Relaxed structures from a DFT study of these cases:
- an O vacancy with added 2 F near the interface of amorphous Al2O3 on amorphous InGaZnO4
- an O vacancy near the interface of amorphous Al2O3 on amorphous InGaZnO4

They can include metastable forms and reference structures, such as a clean host or a free molecule. Learned potentials proposed many of the starting structures, and made any amorphous part.

A periodic cell (Al52F2Ga20In20O157Zn20), relaxed in r2SCAN:
271
Lattice="11 0 0 0 11 0 0 0 25.6374" pbc="T T T"
O 7.547 9.467 0.213
O 0.256 9.911 0.224
Ga 8.272 3.739 0.294
In 2.538 3.92 0.468
O 5.675 7.165 0.646
Zn 6.93 0.246 0.667
Zn 3.539 0.498 0.659
In 9.389 9.077 1.034
Ga 5.652 5.277 1.075
O 8.927 5.324 1.062
In 10.913 6.14 1.122
In 3.541 7.487 1.067
O 1.361 7.712 1.094
O 5.839 3.218 1.155
O 3.797 5.359 1.305
O 3.147 2.173 1.636
O 9.065 2.645 1.583
O 3.312 9.78 1.582
O 0.39 0.954 1.732
Zn 10.966 2.875 1.654
Zn 1.433 9.615 1.834
O 0.915 4.478 2.088
O 5.778 0.256 2.327
O 8.762 10.595 2.44
Ga 5.663 2.085 2.522
O 9.606 7.529 2.512
O 6.32 5.53 2.872
Zn 8.378 5.808 2.911
Ga 10.342 0.285 3.076
O 4.256 7.662 3.086
Ga 2.795 1.99 3.426
Zn 8.784 2.85 3.471
O 0.364 9.707 3.487
In 4.237 9.85 3.477
O 1.045 6.714 3.606
O 7.072 2.067 3.776
O 4.544 2.674 3.905
Ga 1.293 4.841 3.883
Zn 4.9 4.687 4.013
Ga 10.71 7.936 3.954
In 7.358 10.878 4.108
O 2.877 0.332 4.155
O 1.467 2.938 4.167
O 9.217 4.539 4.193
Zn 2.82 7.103 4.27
In 5.983 7.294 4.296
O 10.005 1.44 4.466
O 5.99 9.367 4.457
O 3.117 5.158 4.633
O 7.882 6.904 4.991
Zn 1.567 10.153 5.031
O 2.946 8.821 5.114
Ga 5.858 2.42 5.363
O 6.15 4.226 5.523
O 8.754 10.047 5.468
Zn 0.096 2.906 5.587
O 0.641 4.885 5.662
O 10.629 8.064 5.753
O 6.6 0.877 5.936
In 8.268 5.004 5.951
O 5.007 6.789 6.141
In 9.734 0.542 6.49
F 4.218 2.198 6.492
In 2.528 4.317 6.562
In 8.63 8.237 6.574
O 0.801 10.747 6.721
Zn 0.213 6.475 6.777
In 3.872 8.314 6.93
O 9.74 2.624 7.016
O 1.544 2.534 7.095
Zn 2.632 0.891 7.152
O 4.093 10.417 7.326
Zn 5.649 5.351 7.37
O 9.305 6.328 7.388
O 1.763 7.748 7.585
In 6.314 10.836 7.681
O 7.42 4.405 7.779
O 6.988 8.817 7.786
O 4.037 4.356 7.945
Ga 0.822 9.322 7.937
O 8.41 0.404 8.15
F 1.088 5.165 8.117
In 8.104 2.548 8.512
O 6.055 1.883 8.643
O 10.124 9.053 8.642
Ga 4.396 2.706 8.703
In 0.289 3.173 8.777
Zn 8.506 5.511 9.032
O 3.308 1.21 9.092
O 4.167 8.3 9.053
Ga 3.827 10.187 9.246
O 5.91 6.08 9.267
O 1.933 9.854 9.366
O 10.934 1.19 9.481
Zn 2.232 7.429 9.496
O 9.433 3.826 9.645
In 6.289 8.132 9.65
O 5.647 10.393 9.806
In 9.398 10.939 9.986
Zn 1.617 0.628 10.115
O 1.756 3.732 10.145
Ga 9.998 7.894 10.15
O 8.312 7.074 10.229
Ga 4.754 5.281 10.436
O 0.499 6.921 10.429
O 4.58 3.429 10.467
Zn 6.145 1.221 10.565
O 8.072 1.504 10.572
O 3.22 6.368 10.77
Ga 2.949 2.948 11.341
O 9.757 9.372 11.301
In 1.23 5.272 11.606
In 9.201 2.85 11.705
O 2.242 1.317 11.765
O 3.379 9.361 11.823
O 5.892 8.502 11.935
Zn 7.582 6.293 11.99
Ga 4.211 7.534 11.961
O 5.467 5.961 12.065
O 5.205 1.234 12.225
O 10.957 3.66 12.276
O 8.122 4.53 12.385
Zn 4.979 10.338 12.394
O 2.864 4.223 12.625
O 10.117 1.04 12.729
Ga 0.931 1.233 13.047
Ga 9.805 8.957 13.101
O 8.306 7.766 13.214
Ga 2.28 9.113 13.318
O 0.542 8.271 13.413
Zn 4.375 4.932 13.47
O 3.264 7.351 13.502
O 0.593 5.601 13.639
Ga 5.931 2.037 13.678
O 7.785 2.172 13.736
Ga 6.683 8.441 13.747
O 1.51 10.726 13.928
O 5.884 3.838 14.018
Al 7.756 4.055 14.045
O 6.239 10.196 14.047
Al 0.066 3.984 14.063
O 0.979 2.489 14.34
Al 0.648 6.977 14.64
O 9.492 9.94 14.6
In 9.31 1.07 14.768
O 9.434 3.783 14.837
O 7.478 5.583 15.024
O 3.133 9.237 15.097
O 5.746 7.613 15.209
Al 3.653 7.514 15.32
O 5.312 1.452 15.363
O 4.138 5.707 15.358
O 10.211 7.233 15.61
O 1.98 6.78 15.735
Al 1.959 10.431 15.659
Al 6.178 10.931 15.655
O 3.074 3.406 15.827
Al 5.843 5.695 15.823
Al 8.646 6.493 16.048
Al 1.414 2.517 16.08
O 0.666 4.262 16.075
Al 2.453 5.053 16.077
Al 9.839 8.974 16.064
O 7.819 0.311 16.204
O 2.258 0.998 16.307
Al 4.598 2.763 16.405
O 8.195 8.249 16.358
O 0.477 9.658 16.374
O 10.534 1.864 16.477
Al 9.819 3.567 16.659
O 5.75 4.102 16.769
O 5.53 9.753 16.785
Al 6.519 8.227 16.922
O 8.074 2.797 17.231
O 8.924 5.137 17.186
O 3.963 7.664 17.289
O 6.654 6.398 17.355
Al 7.282 4.308 17.618
O 2.73 10.16 17.694
Al 7.892 1.141 17.763
Al 4.193 9.31 17.842
O 4.296 1.938 17.922
O 2.518 5.212 17.85
Al 2.634 1.056 18.142
O 1.539 2.582 18.055
Al 0.986 9.582 18.085
Al 2.733 6.876 18.327
O 10.314 3.511 18.49
O 6.478 0.529 18.638
Al 10.877 1.784 18.621
Al 1.147 4.306 18.629
O 1.372 7.946 18.564
O 10.182 9.093 18.552
O 9.314 0.805 18.747
O 6.74 8.505 18.705
O 0.867 0.207 18.822
O 0.11 5.749 18.876
Al 7.198 6.789 19.136
Al 9.452 5.046 19.201
O 7.461 4.738 19.323
O 8.935 6.834 19.32
Al 10.688 7.437 19.266
Al 5.114 1.513 19.464
O 4.546 9.345 19.628
Al 9.466 10.296 19.649
Al 6.373 9.969 19.784
O 3.333 0.89 19.882
O 3.454 6.739 19.941
O 1.864 4.245 20.336
O 5.943 6.389 20.337
O 0.431 1.917 20.435
O 5.983 2.801 20.443
O 7.981 10.174 20.508
Al 0.959 0.203 20.71
Al 4.836 7.761 20.736
Al 6.147 4.622 20.773
O 2.052 9.761 20.838
O 5.561 0.351 20.873
O 9.762 4.707 20.929
Al 3.745 10.47 20.94
Al 2.939 5.473 21.049
O 0.094 7.476 20.996
O 10.432 10.369 21.078
Al 1.282 2.998 21.464
O 6.19 8.774 21.457
O 4.368 4.569 21.619
Al 6.588 1.657 21.808
Al 0.045 5.781 21.804
Al 1.652 8.174 21.76
O 3.601 8.25 21.996
O 1.816 6.28 22.147
Al 7.577 9.613 22.133
O 8.254 2.336 22.237
O 7.177 4.851 22.288
Al 8.863 4.193 22.377
O 0.986 0.473 22.526
O 2.678 2.455 22.486
O 0.417 3.97 22.625
O 3.855 10.932 22.752
Al 4.129 3.367 22.9
Al 10.595 10.242 22.864
O 6.976 0.1 23.004
O 9.046 9.075 22.985
O 5.597 2.397 23.112
O 9.764 5.935 23.075
Al 2.457 0.855 23.299
O 0.756 8.861 23.261
O 5.008 6.433 23.584
Al 4.13 7.904 23.622
Al 6.56 5.748 23.697
Al 9.254 7.455 23.748
Al 5.338 10.822 23.733
Al 8.689 1.717 23.858
O 9.986 0.532 24.179
O 9.3 3.532 24.195
O 7.558 7.155 24.186
O 5.344 9.116 24.243
Al 0.084 3.929 24.319
O 4.038 3.469 24.668
O 2.815 8.043 24.751
O 2.133 0.528 24.959
Al 5.698 2.646 25.001
Al 1.03 8.393 24.993
O 6.663 4.589 25.075
O 5.184 0.806 25.217
O 7.486 1.945 25.165
O 0.976 5.162 25.168
O 10.243 7.664 25.208
Al 6.533 8.206 25.197
O 0.588 2.579 25.342
Al 0.427 0.741 25.497

A periodic cell (Al52F2Ga20In20O157Zn20), relaxed in r2SCAN:
271
Lattice="11 0 0 0 11 0 0 0 25.6374" pbc="T T T"
O 7.574 9.472 0.222
O 0.288 9.915 0.243
Ga 8.283 3.779 0.279
In 2.564 3.926 0.46
Zn 6.936 0.249 0.634
O 5.692 7.176 0.645
Zn 3.541 0.511 0.672
In 9.415 9.094 1.048
O 5.829 3.215 1.13
Ga 5.677 5.29 1.058
O 8.96 5.319 1.146
In 3.565 7.498 1.071
O 1.387 7.715 1.108
In 10.937 6.155 1.17
O 3.82 5.365 1.3
O 9.059 2.641 1.532
O 3.07 2.188 1.627
Zn 10.959 2.879 1.609
O 3.339 9.777 1.568
O 0.399 0.972 1.738
Zn 1.463 9.614 1.863
O 0.904 4.444 2.163
O 5.804 0.255 2.294
Ga 5.71 2.076 2.499
O 9.661 7.559 2.538
O 8.807 10.598 2.463
O 6.366 5.524 2.845
Zn 8.413 5.887 2.978
Ga 10.381 0.296 3.099
O 4.266 7.679 3.088
Ga 2.804 2.009 3.429
Zn 8.727 2.878 3.379
O 0.415 9.735 3.535
In 4.299 9.865 3.452
O 1.075 6.766 3.619
O 7.082 2.066 3.776
O 4.562 2.688 3.825
Zn 4.934 4.677 3.914
Ga 1.366 4.914 3.887
Ga 10.736 7.98 4.005
O 2.896 0.318 4.069
In 7.405 10.876 4.119
O 9.262 4.443 4.321
Zn 2.842 7.171 4.313
In 5.975 7.288 4.309
O 10.03 1.495 4.447
O 1.636 2.989 4.427
O 6.058 9.345 4.39
O 3.182 5.222 4.53
O 7.935 6.915 4.864
Zn 1.661 10.185 5.069
O 3.041 8.853 5.188
Ga 5.81 2.392 5.366
Zn 10.698 3.254 5.363
O 6.088 4.207 5.498
O 8.831 10.077 5.479
O 0.723 4.934 5.694
O 10.666 8.059 5.806
O 6.479 0.791 5.851
In 8.121 5.09 5.944
In 2.605 4.015 6.249
O 5.118 6.808 6.205
F 4.07 2.197 6.255
In 9.869 0.568 6.486
In 8.673 8.306 6.639
O 0.892 10.75 6.769
Zn 0.203 6.453 6.851
O 9.877 2.622 7.041
In 3.91 8.265 7.024
Zn 2.783 0.825 7.294
Zn 5.547 5.229 7.43
O 9.198 6.367 7.361
O 4.128 10.372 7.464
O 1.854 2.543 7.557
O 1.807 7.713 7.636
O 7.376 4.394 7.743
In 6.304 10.897 7.713
O 3.812 4.471 7.864
O 7.002 8.894 7.867
Ga 0.857 9.291 7.963
O 8.494 0.397 8.099
F 0.633 5.166 8.304
O 6.071 1.844 8.466
In 8.036 2.517 8.46
O 10.142 8.981 8.62
In 0.182 3.164 8.827
Ga 3.272 3.065 8.969
Zn 8.436 5.5 9.017
O 4.205 8.281 9.161
O 3.315 1.149 9.309
O 5.944 6.033 9.301
O 1.908 9.812 9.435
Ga 3.811 10.164 9.404
O 9.293 3.78 9.643
Zn 2.24 7.425 9.566
O 10.858 1.217 9.652
In 6.327 8.096 9.687
In 9.301 10.93 9.999
O 1.874 3.568 10.116
O 5.562 10.467 10.072
Zn 1.568 0.633 10.174
O 8.351 7.059 10.244
Ga 10.058 7.856 10.163
Zn 5.91 1.506 10.365
O 4.583 3.394 10.4
Ga 4.835 5.234 10.51
O 0.56 6.901 10.529
O 7.932 1.448 10.619
O 3.255 6.298 10.806
O 9.792 9.365 11.286
In 1.419 5.137 11.558
In 9.138 2.807 11.654
Ga 3.427 2.601 11.755
O 3.411 9.361 11.842
O 2.211 1.255 11.862
O 5.928 8.461 11.923
Zn 7.639 6.292 12.014
Ga 4.23 7.538 11.971
O 10.93 3.684 12.12
O 5.507 5.953 12.108
O 5.016 1.462 12.24
Zn 5.107 10.392 12.158
O 8.136 4.514 12.403
O 3.013 4.099 12.659
O 10.098 1.11 12.803
Ga 0.911 1.233 13.131
Ga 9.839 8.933 13.08
O 8.316 7.78 13.214
Ga 2.305 9.139 13.335
O 0.58 8.245 13.4
Zn 4.396 5.02 13.541
O 3.306 7.336 13.521
O 0.752 5.51 13.639
Ga 5.927 2.085 13.725
Ga 6.687 8.476 13.727
O 7.769 2.187 13.787
Al 0.002 3.963 13.869
O 6.227 10.258 13.963
O 1.462 10.71 13.989
O 5.898 3.879 14.062
Al 7.772 4.071 14.068
O 0.998 2.595 14.341
Al 0.698 6.925 14.593
O 9.509 9.92 14.575
In 9.286 1.046 14.801
O 9.487 3.855 14.822
O 7.494 5.595 15.039
O 3.135 9.243 15.104
O 5.785 7.651 15.206
Al 3.67 7.529 15.346
O 5.292 1.463 15.375
O 4.169 5.731 15.412
O 10.236 7.19 15.536
Al 6.157 10.932 15.613
O 1.993 6.777 15.741
Al 1.959 10.419 15.71
O 3.076 3.422 15.85
Al 5.874 5.702 15.861
Al 8.684 6.472 16.047
Al 9.878 8.933 16.004
Al 1.401 2.535 16.105
Al 2.475 5.068 16.128
O 7.796 0.281 16.194
O 2.247 1.01 16.31
O 10.534 1.869 16.425
Al 4.595 2.776 16.436
O 0.7 4.266 16.378
O 8.255 8.229 16.383
O 0.472 9.635 16.41
Al 9.859 3.575 16.668
O 5.764 4.103 16.801
O 5.542 9.762 16.767
Al 6.564 8.249 16.919
O 8.083 2.766 17.197
O 8.922 5.122 17.195
O 3.973 7.688 17.294
O 6.656 6.427 17.369
Al 7.307 4.264 17.635
O 2.728 10.161 17.686
Al 7.897 1.117 17.756
Al 4.211 9.33 17.843
O 4.293 1.934 17.939
O 2.595 5.232 17.892
O 1.532 2.545 18.105
Al 0.977 9.566 18.125
Al 2.628 1.051 18.159
Al 2.769 6.895 18.354
O 10.276 3.479 18.524
Al 1.127 4.324 18.505
O 6.483 0.527 18.647
O 1.391 7.935 18.589
O 10.207 9.076 18.622
O 9.324 0.786 18.741
Al 10.883 1.785 18.697
O 6.771 8.53 18.705
O 0.093 5.747 18.847
O 0.87 0.195 18.858
Al 7.208 6.804 19.133
Al 9.456 5.032 19.224
O 7.473 4.713 19.332
Al 10.694 7.421 19.289
O 8.936 6.82 19.353
Al 5.115 1.503 19.477
O 4.562 9.345 19.629
Al 9.477 10.291 19.673
Al 6.388 9.976 19.796
O 3.342 0.869 19.894
O 3.477 6.76 19.967
O 1.837 4.27 20.305
O 5.963 6.39 20.335
O 5.991 2.793 20.447
O 0.424 1.901 20.487
O 7.989 10.193 20.529
Al 0.965 0.189 20.743
Al 6.157 4.62 20.765
Al 4.857 7.76 20.751
O 2.053 9.745 20.848
O 5.572 0.346 20.887
O 9.781 4.701 20.953
Al 2.94 5.465 21.026
O 0.113 7.45 21.015
Al 3.749 10.446 20.954
O 10.431 10.37 21.109
Al 1.298 3.026 21.444
O 6.212 8.769 21.465
O 4.375 4.566 21.599
Al 6.601 1.652 21.808
Al 0.075 5.765 21.824
Al 1.667 8.161 21.774
O 3.627 8.281 22.006
Al 7.593 9.614 22.147
O 8.266 2.336 22.244
O 1.853 6.279 22.162
O 7.186 4.852 22.289
Al 8.864 4.187 22.381
O 2.687 2.454 22.468
O 1.001 0.443 22.557
O 0.463 3.987 22.641
O 3.862 10.934 22.758
Al 4.138 3.368 22.881
Al 10.606 10.231 22.887
O 6.989 0.1 23.018
O 9.058 9.073 23.004
O 5.606 2.398 23.107
O 9.797 5.929 23.104
Al 2.47 0.865 23.303
O 0.759 8.839 23.278
O 5.024 6.436 23.575
Al 4.147 7.907 23.628
Al 6.579 5.763 23.689
Al 5.344 10.82 23.731
Al 9.283 7.456 23.763
Al 8.697 1.711 23.864
O 9.992 0.527 24.2
O 9.308 3.542 24.198
O 7.58 7.161 24.19
O 5.363 9.118 24.25
Al 0.092 3.948 24.324
O 4.051 3.478 24.651
O 2.831 8.038 24.756
O 2.148 0.548 24.965
Al 5.698 2.631 24.988
Al 1.05 8.391 25.009
O 6.699 4.622 25.084
O 5.178 0.807 25.211
O 7.482 1.948 25.152
O 0.98 5.156 25.222
O 10.257 7.665 25.236
Al 6.558 8.215 25.201
O 0.586 2.583 25.333
Al 0.444 0.743 25.5

A periodic cell (Al52F2Ga20In20O157Zn20), relaxed in HSE06:
271
Lattice="11 0 0 0 11 0 0 0 25.6374" pbc="T T T"
O 7.558 9.454 0.217
O 0.244 9.904 0.22
Ga 8.282 3.746 0.288
In 2.556 3.93 0.466
Zn 6.904 0.224 0.639
O 5.673 7.178 0.631
Zn 3.535 0.513 0.651
In 9.391 9.063 1.036
Ga 5.653 5.293 1.069
O 8.95 5.323 1.055
In 10.928 6.133 1.108
In 3.549 7.499 1.053
O 1.369 7.707 1.079
O 5.837 3.22 1.152
O 3.801 5.378 1.277
O 3.116 2.188 1.625
O 9.065 2.668 1.59
Zn 10.973 2.871 1.625
O 3.318 9.786 1.575
O 0.378 0.945 1.719
Zn 1.438 9.618 1.817
O 0.913 4.478 2.096
O 5.787 0.265 2.307
Ga 5.708 2.084 2.519
O 9.633 7.524 2.502
O 8.785 10.56 2.467
O 6.315 5.547 2.865
Zn 8.386 5.799 2.898
Ga 10.358 0.273 3.077
O 4.263 7.674 3.07
Ga 2.819 1.993 3.42
Zn 8.803 2.836 3.484
O 0.39 9.704 3.487
In 4.248 9.856 3.455
O 1.075 6.714 3.605
O 7.093 2.038 3.785
O 4.572 2.664 3.885
Ga 1.322 4.843 3.881
Ga 10.741 7.932 3.937
Zn 4.919 4.673 4.023
O 2.894 0.327 4.125
In 7.377 10.869 4.113
O 1.515 2.949 4.19
O 9.187 4.537 4.207
Zn 2.843 7.107 4.266
In 5.975 7.307 4.288
O 6.004 9.372 4.406
O 10.038 1.431 4.467
O 3.138 5.162 4.645
O 7.859 6.913 4.988
Zn 1.595 10.152 5.029
O 2.976 8.822 5.117
Ga 5.866 2.403 5.362
O 6.162 4.206 5.522
O 8.756 10.061 5.491
Zn 0.118 2.913 5.597
O 0.661 4.889 5.654
O 10.617 8.053 5.73
O 6.612 0.867 5.941
In 8.243 5.025 5.942
O 5.027 6.812 6.144
In 9.756 0.539 6.493
F 4.233 2.177 6.466
In 8.626 8.231 6.539
In 2.534 4.309 6.556
O 0.821 10.744 6.725
Zn 0.213 6.48 6.768
In 3.878 8.322 6.932
O 9.772 2.596 7.032
O 1.559 2.546 7.115
Zn 2.66 0.909 7.168
O 4.128 10.419 7.318
Zn 5.649 5.357 7.383
O 9.298 6.343 7.366
O 1.776 7.773 7.601
In 6.36 10.84 7.688
O 7.441 4.408 7.772
O 7.037 8.829 7.801
O 4.053 4.329 7.915
Ga 0.856 9.348 7.967
F 1.095 5.166 8.104
O 8.444 0.419 8.161
In 8.134 2.557 8.515
O 6.092 1.898 8.669
Ga 4.435 2.717 8.731
O 10.175 9.087 8.699
In 0.31 3.165 8.794
Zn 8.539 5.518 9.019
O 4.2 8.315 9.038
O 3.347 1.22 9.095
Ga 3.873 10.201 9.218
O 5.918 6.088 9.282
O 1.99 9.872 9.377
O 10.984 1.194 9.524
Zn 2.25 7.452 9.516
O 9.452 3.821 9.641
In 6.304 8.133 9.64
O 5.684 10.392 9.79
In 9.444 10.944 9.982
Zn 1.672 0.631 10.151
O 1.737 3.769 10.169
O 8.341 7.074 10.237
Ga 10.015 7.916 10.185
O 4.566 3.464 10.475
Ga 4.771 5.309 10.471
O 0.516 6.941 10.465
Zn 6.209 1.192 10.581
O 8.132 1.499 10.589
O 3.254 6.411 10.787
Ga 2.937 2.994 11.35
O 9.761 9.392 11.333
In 1.225 5.298 11.636
In 9.224 2.857 11.727
O 2.255 1.361 11.797
O 5.899 8.513 11.949
O 3.386 9.371 11.886
Zn 7.607 6.292 12.004
Ga 4.225 7.556 11.995
O 5.487 5.977 12.09
O 5.271 1.233 12.241
O 10.952 3.7 12.298
O 8.13 4.519 12.406
Zn 4.98 10.351 12.444
O 2.875 4.273 12.622
O 10.148 1.084 12.796
Ga 0.964 1.249 13.098
Ga 9.809 8.959 13.129
O 8.309 7.777 13.228
Ga 2.287 9.11 13.367
Zn 4.39 4.948 13.493
O 3.284 7.355 13.537
O 0.548 8.279 13.457
Ga 5.954 2.046 13.706
O 0.607 5.615 13.673
O 7.802 2.183 13.783
Ga 6.686 8.444 13.762
O 5.898 3.846 14.041
O 1.532 10.736 13.965
Al 0.074 3.999 14.081
Al 7.773 4.059 14.07
O 6.242 10.192 14.082
O 1.022 2.533 14.36
O 9.498 9.944 14.624
Al 0.654 6.981 14.68
In 9.315 1.072 14.798
O 9.453 3.808 14.862
O 7.491 5.583 15.051
O 3.13 9.231 15.134
O 5.761 7.612 15.229
O 5.322 1.456 15.382
O 4.15 5.708 15.388
Al 3.661 7.511 15.35
O 10.211 7.235 15.639
Al 1.967 10.432 15.698
Al 6.186 10.936 15.681
Al 5.856 5.69 15.842
O 1.991 6.777 15.767
O 3.089 3.412 15.861
Al 1.424 2.53 16.106
O 0.681 4.27 16.124
Al 2.466 5.054 16.109
Al 8.644 6.497 16.084
Al 9.844 8.974 16.079
O 7.824 0.322 16.224
O 2.259 1.005 16.331
Al 4.61 2.765 16.43
O 8.202 8.254 16.386
O 0.479 9.658 16.398
O 10.541 1.873 16.476
Al 9.835 3.574 16.677
O 5.765 4.101 16.791
O 5.538 9.755 16.804
Al 6.522 8.224 16.937
O 8.935 5.138 17.213
O 8.089 2.803 17.254
O 3.973 7.667 17.309
O 6.673 6.396 17.367
Al 7.297 4.311 17.634
O 2.731 10.161 17.702
Al 7.902 1.149 17.781
O 4.303 1.935 17.94
O 2.528 5.217 17.878
Al 4.197 9.313 17.852
O 1.545 2.582 18.076
Al 0.989 9.581 18.107
Al 2.639 1.059 18.159
Al 2.739 6.882 18.343
O 10.326 3.514 18.506
Al 10.889 1.79 18.639
Al 1.148 4.311 18.634
O 1.379 7.947 18.584
O 10.193 9.092 18.573
O 6.489 0.534 18.653
O 6.73 8.495 18.72
O 0.873 0.209 18.837
O 9.328 0.808 18.754
O 0.115 5.752 18.894
Al 9.458 5.051 19.211
Al 7.204 6.784 19.15
O 7.463 4.743 19.338
O 8.94 6.835 19.329
Al 10.692 7.438 19.282
Al 5.12 1.507 19.477
O 4.548 9.351 19.635
Al 9.477 10.301 19.656
Al 6.376 9.968 19.795
O 3.343 0.884 19.891
O 3.468 6.742 19.952
O 1.869 4.251 20.345
O 0.443 1.917 20.447
O 5.952 6.39 20.354
O 5.984 2.804 20.452
O 7.99 10.17 20.505
Al 0.961 0.204 20.721
Al 4.847 7.766 20.74
Al 6.15 4.625 20.786
O 2.051 9.762 20.845
O 5.571 0.354 20.884
O 9.764 4.709 20.938
Al 3.744 10.462 20.945
O 0.095 7.476 21.008
Al 2.946 5.477 21.054
O 10.433 10.376 21.087
Al 1.291 3.005 21.467
O 6.196 8.787 21.455
O 4.37 4.569 21.631
Al 6.595 1.665 21.809
Al 0.052 5.779 21.805
Al 1.652 8.174 21.765
O 3.608 8.263 21.994
O 1.822 6.287 22.146
Al 7.585 9.621 22.13
O 8.255 2.346 22.239
O 7.179 4.852 22.3
Al 8.866 4.202 22.385
O 0.986 0.47 22.532
O 2.678 2.454 22.494
O 0.426 3.977 22.624
O 3.854 10.937 22.749
Al 4.133 3.359 22.901
Al 10.596 10.241 22.868
O 6.991 0.108 23.002
O 9.047 9.074 22.982
O 5.597 2.388 23.115
O 9.771 5.935 23.075
Al 2.455 0.852 23.299
O 0.755 8.86 23.263
O 5.025 6.461 23.58
Al 4.139 7.925 23.619
Al 6.564 5.756 23.702
Al 9.264 7.457 23.744
Al 5.345 10.84 23.713
Al 8.686 1.72 23.854
O 9.98 0.53 24.172
O 9.304 3.535 24.191
O 7.569 7.158 24.181
O 5.357 9.136 24.233
Al 0.089 3.917 24.314
O 4.047 3.471 24.665
O 2.824 8.056 24.747
O 2.126 0.52 24.954
Al 5.703 2.647 25.002
Al 1.032 8.395 24.99
O 6.668 4.605 25.087
O 5.185 0.809 25.205
O 7.489 1.954 25.162
O 0.987 5.133 25.176
O 10.25 7.661 25.205
Al 6.537 8.208 25.18
O 0.575 2.562 25.327
Al 0.42 0.733 25.486
